Relaxed structures: C2/c MgGeO3(110) on Fm-3m SrO(100)

2 cells of MgGeO3(110) on 5 of SrO(100), with [001] along [001]; the film is strained by +3.1% and −3.4% in the plane and +0.5% along its normal. The learned potential PET-MAD placed the film on the substrate, for up to three pairs of terminations. DFT then relaxed up to 6 Å on each side of the interface, with the rest of the substrate held and the rest of the film rigid, and the same atoms of each slab alone.

The interface (24 Ge, 24 Mg, 107 O and 35 Sr atoms), relaxed in r2SCAN+rVV10:
190
Lattice="3.6408 3.6408 0 -10.9224 7.2816 0 0 0 50.4" pbc="T T F"
Sr 0 0 6.922
Sr -3.641 3.641 6.922
Sr 0 3.641 6.922
Sr -7.282 7.282 6.922
Sr -3.641 7.282 6.922
O -1.821 1.816 6.992
O -5.462 5.457 6.992
O -1.822 5.457 6.992
O -9.103 9.098 6.992
O -5.462 9.098 6.992
O -0.001 0.001 9.473
Sr -1.82 1.822 9.472
Sr 1.821 1.822 9.472
O -3.642 3.642 9.473
O -0.001 3.642 9.473
Sr -5.461 5.463 9.472
Sr -1.82 5.463 9.472
O -7.283 7.283 9.473
O -3.642 7.283 9.473
Sr -5.461 9.104 9.472
Sr 0 0 12.053
O -1.82 1.82 12.053
O 1.82 1.82 12.053
Sr -3.641 3.641 12.053
Sr 0 3.641 12.053
O -5.461 5.461 12.053
O -1.82 5.461 12.053
Sr -7.282 7.282 12.053
Sr -3.641 7.282 12.053
O -5.461 9.102 12.053
O 0 0 14.627
Sr -1.82 1.82 14.627
Sr 1.82 1.82 14.627
O -3.641 3.641 14.627
O 0 3.641 14.627
Sr -5.461 5.461 14.627
Sr -1.82 5.461 14.627
O -7.282 7.282 14.627
O -3.641 7.282 14.627
Sr -5.461 9.102 14.627
Sr 0 0 17.202
O -1.82 1.82 17.202
O 1.82 1.82 17.202
Sr -3.641 3.641 17.202
Sr 0 3.641 17.202
O -5.461 5.461 17.202
O -1.82 5.461 17.202
Sr -7.282 7.282 17.202
Sr -3.641 7.282 17.202
O -5.461 9.102 17.202
O -3.709 3.626 19.746
O 0.063 3.657 19.724
Sr -1.841 5.439 19.673
Sr -1.772 1.838 19.751
Sr 1.851 1.871 19.836
Sr -5.494 5.424 19.779
O -3.678 7.251 19.799
Sr -5.468 9.108 19.824
O -10.866 7.313 19.857
O -7.286 7.28 19.873
O -1.983 5.327 22.007
O -1.662 1.929 22.182
Sr -0.06 3.836 22.218
Sr -3.591 3.527 22.327
Sr -3.653 7.09 22.28
O -5.423 9 22.258
Sr 0.096 0.107 22.467
Sr -7.252 7.256 22.492
O 1.741 2.262 22.575
O -5.549 5.276 22.626
O -1.383 6.598 24.401
O -8.983 7.793 24.439
Mg 1.517 2.428 24.604
Mg -5.641 4.819 24.607
O 0.69 4.577 24.868
O -6.492 6.619 25.036
Ge -0.79 5.341 25.385
O 3.007 3.27 25.563
O -4.128 5.412 25.635
Ge -8.086 6.963 25.604
O -1.811 3.913 25.849
Mg -1.366 1.478 26.001
O -5.422 9.18 26.127
Mg -4.878 7.152 26.173
O 0.458 2.179 26.452
O -3.046 7.867 26.495
Ge -3.355 4.289 26.685
Ge -7.045 9.657 26.754
O -0.428 6.273 26.94
O -7.835 8.047 27.045
O 1.566 4.522 27.855
O -5.657 6.462 27.928
Ge 0.763 2.904 27.986
Ge -6.441 4.845 28.067
O -3.08 4.998 28.224
O -6.753 10.47 28.229
O -0.834 3.316 28.678
O -4.411 8.87 28.781
Mg -1.316 5.597 28.854
Mg -8.609 7.406 28.909
O 1.636 2.074 29.25
Ge -1.816 1.946 29.308
O -5.622 3.912 29.28
Ge -5.422 7.502 29.373
O -3.321 2.563 29.789
O -6.956 8.064 29.827
Mg -3.845 4.519 30.055
Mg -7.486 9.98 30.055
O -0.875 1.09 30.485
O -4.515 6.551 30.485
O -2.101 5.208 30.791
O -9.382 7.028 30.791
Mg 0.871 1.778 31.221
Mg -2.77 7.239 31.221
O 0.344 3.745 31.512
O -6.937 5.566 31.512
O -4.626 4.197 31.975
Ge -1.185 4.329 31.968
Ge -8.466 6.149 31.968
O -8.267 9.658 31.975
Mg 2.005 4.366 32.388
Mg -5.277 6.186 32.388
O -2.175 2.932 32.525
O -5.815 8.393 32.525
O 0.151 1.291 33.047
O -3.49 6.752 33.047
Ge -3.775 3.326 33.217
Ge -7.416 8.787 33.217
O -0.946 5.365 33.44
O -8.228 7.185 33.44
O 1.249 3.673 34.318
O -6.033 5.494 34.318
Ge 0.437 2.071 34.541
Ge -3.204 7.532 34.541
O -3.489 4.104 34.712
O -7.129 9.565 34.712
O -1.164 2.464 35.233
O -4.805 7.925 35.233
Mg -1.703 4.675 35.372
Mg -8.985 6.496 35.372
Ge 1.485 4.709 35.79
Ge -5.797 6.529 35.79
O -2.353 6.665 35.785
O -9.634 8.485 35.785
O -0.044 5.292 36.247
O -7.325 7.112 36.247
Mg -4.209 3.622 36.539
Mg -7.85 9.083 36.539
O 2.402 3.833 36.969
O -4.88 5.654 36.969
O -2.465 4.311 37.275
O -6.106 9.772 37.275
Mg 0.506 0.88 37.705
Mg -3.134 6.342 37.705
O -0.02 2.848 37.997
O -3.66 8.309 37.997
Ge -1.549 3.411 38.426
Ge -5.19 8.872 38.426
O -4.995 3.331 38.486
O -8.636 8.792 38.486
Mg 1.615 3.46 38.928
Mg -5.667 5.28 38.928
O -2.535 2.026 39.005
O -6.176 7.488 39.005
O -0.271 0.446 39.545
O -3.911 5.907 39.545
Ge -0.493 6.072 39.692
Ge -7.775 7.892 39.692
O -1.293 4.471 39.863
O -8.574 6.292 39.863
O 0.753 2.807 40.906
O -6.528 4.627 40.906
Ge 0.002 1.159 41.082
Ge -3.639 6.62 41.082
O -3.79 3.174 41.194
O -7.431 8.635 41.194
Mg -1.957 3.798 41.684
Mg -5.598 9.26 41.684
O -1.555 1.552 41.893
O -5.196 7.013 41.893
O -2.706 5.606 42.103
O -9.987 7.426 42.103
Ge 1.101 3.756 42.477
Ge -6.181 5.576 42.477
O -0.44 4.46 42.877
O -7.721 6.281 42.877
Mg -1.134 6.395 42.855
Mg -8.416 8.215 42.855
O 1.919 2.667 43.481
O -5.363 4.488 43.481

The strained slab of C2/c MgGeO3(110) alone (24 Ge, 24 Mg and 72 O atoms), relaxed in r2SCAN+rVV10:
120
Lattice="3.6408 3.6408 0 -10.9224 7.2816 0 0 0 33.6" pbc="T T F"
O -8.587 8.511 7.117
O -1.619 6.35 7.286
O -6.452 6.365 7.719
Mg 1.639 2.855 7.886
Mg -5.84 4.464 7.854
O 0.822 4.702 7.899
Ge -7.53 7.659 8.123
Ge -0.751 5.317 8.303
O 3.24 3.712 8.551
O -4.253 5.208 8.655
O -1.729 3.869 8.894
O -6.203 8.641 8.924
Mg -1.276 1.782 9.062
Mg -4.987 6.974 9.089
O 0.621 2.35 9.529
O -3.232 7.759 9.525
O -8.433 7.263 9.647
Ge -6.471 10.296 9.552
Ge -3.308 4.24 9.698
O -0.435 6.249 9.883
O 1.658 4.66 10.878
O -5.743 6.402 10.897
Ge 0.893 3.047 11.069
Ge -6.525 4.796 11.061
O -3.044 4.989 11.214
O -6.791 10.451 11.234
O -0.745 3.416 11.723
Mg -1.28 5.592 11.847
O -4.476 8.823 11.768
Mg -8.624 7.371 11.875
O -5.622 3.902 12.247
Ge -1.745 2.048 12.338
O 1.665 2.083 12.28
Ge -5.465 7.446 12.344
O -3.287 2.602 12.781
O -6.992 8.032 12.774
Mg -3.834 4.521 13.045
Mg -7.475 9.983 13.045
O -0.864 1.092 13.475
O -4.505 6.553 13.475
O -2.09 5.21 13.781
O -9.372 7.031 13.781
Mg 0.881 1.78 14.211
Mg -2.76 7.242 14.211
O 0.355 3.748 14.502
O -6.927 5.568 14.502
O -4.616 4.199 14.965
Ge -1.174 4.331 14.958
Ge -8.456 6.152 14.958
O -8.256 9.66 14.965
Mg 2.015 4.368 15.377
Mg -5.267 6.188 15.377
O -2.164 2.934 15.514
O -5.805 8.396 15.514
O 0.162 1.293 16.037
O -3.479 6.755 16.037
Ge -3.765 3.328 16.207
Ge -7.406 8.789 16.207
O -0.936 5.367 16.43
O -8.218 7.188 16.43
O 1.259 3.675 17.308
O -6.023 5.496 17.308
Ge 0.447 2.073 17.531
Ge -3.194 7.534 17.531
O -3.478 4.106 17.701
O -7.119 9.568 17.701
O -1.154 2.466 18.223
O -4.795 7.927 18.223
Mg -1.693 4.678 18.361
Mg -8.974 6.498 18.361
Ge 1.495 4.711 18.78
Ge -5.786 6.532 18.78
O -2.342 6.667 18.775
O -9.624 8.488 18.775
O -0.033 5.294 19.237
O -7.315 7.115 19.237
Mg -4.199 3.624 19.529
Mg -7.839 9.085 19.529
O 2.412 3.835 19.959
O -4.869 5.656 19.959
O -2.455 4.313 20.265
O -6.095 9.774 20.265
Mg 0.517 0.883 20.695
Mg -3.124 6.344 20.695
O -0.009 2.85 20.986
O -3.65 8.311 20.986
Ge -1.539 3.413 21.416
Ge -5.18 8.874 21.416
O -4.985 3.333 21.476
O -8.625 8.794 21.476
Mg 1.625 3.462 21.918
Mg -5.657 5.282 21.918
O -2.525 2.029 21.994
O -6.166 7.49 21.994
O -0.26 0.449 22.535
O -3.901 5.91 22.535
Ge -0.483 6.074 22.682
Ge -7.764 7.894 22.682
O -1.282 4.474 22.853
O -8.564 6.294 22.853
O 0.763 2.809 23.895
O -6.518 4.63 23.895
Ge 0.012 1.162 24.072
Ge -3.629 6.623 24.072
O -3.78 3.176 24.184
O -7.42 8.637 24.184
Mg -1.946 3.801 24.674
Mg -5.587 9.262 24.674
O -1.545 1.554 24.883
O -5.186 7.015 24.883
O -2.696 5.608 25.092
O -9.977 7.428 25.092
Ge 1.111 3.758 25.467
Ge -6.17 5.578 25.467
Mg -1.124 6.397 25.845
Mg -8.405 8.218 25.845
O -0.429 4.463 25.866
O -7.711 6.283 25.866
O 1.929 2.67 26.471
O -5.352 4.49 26.471
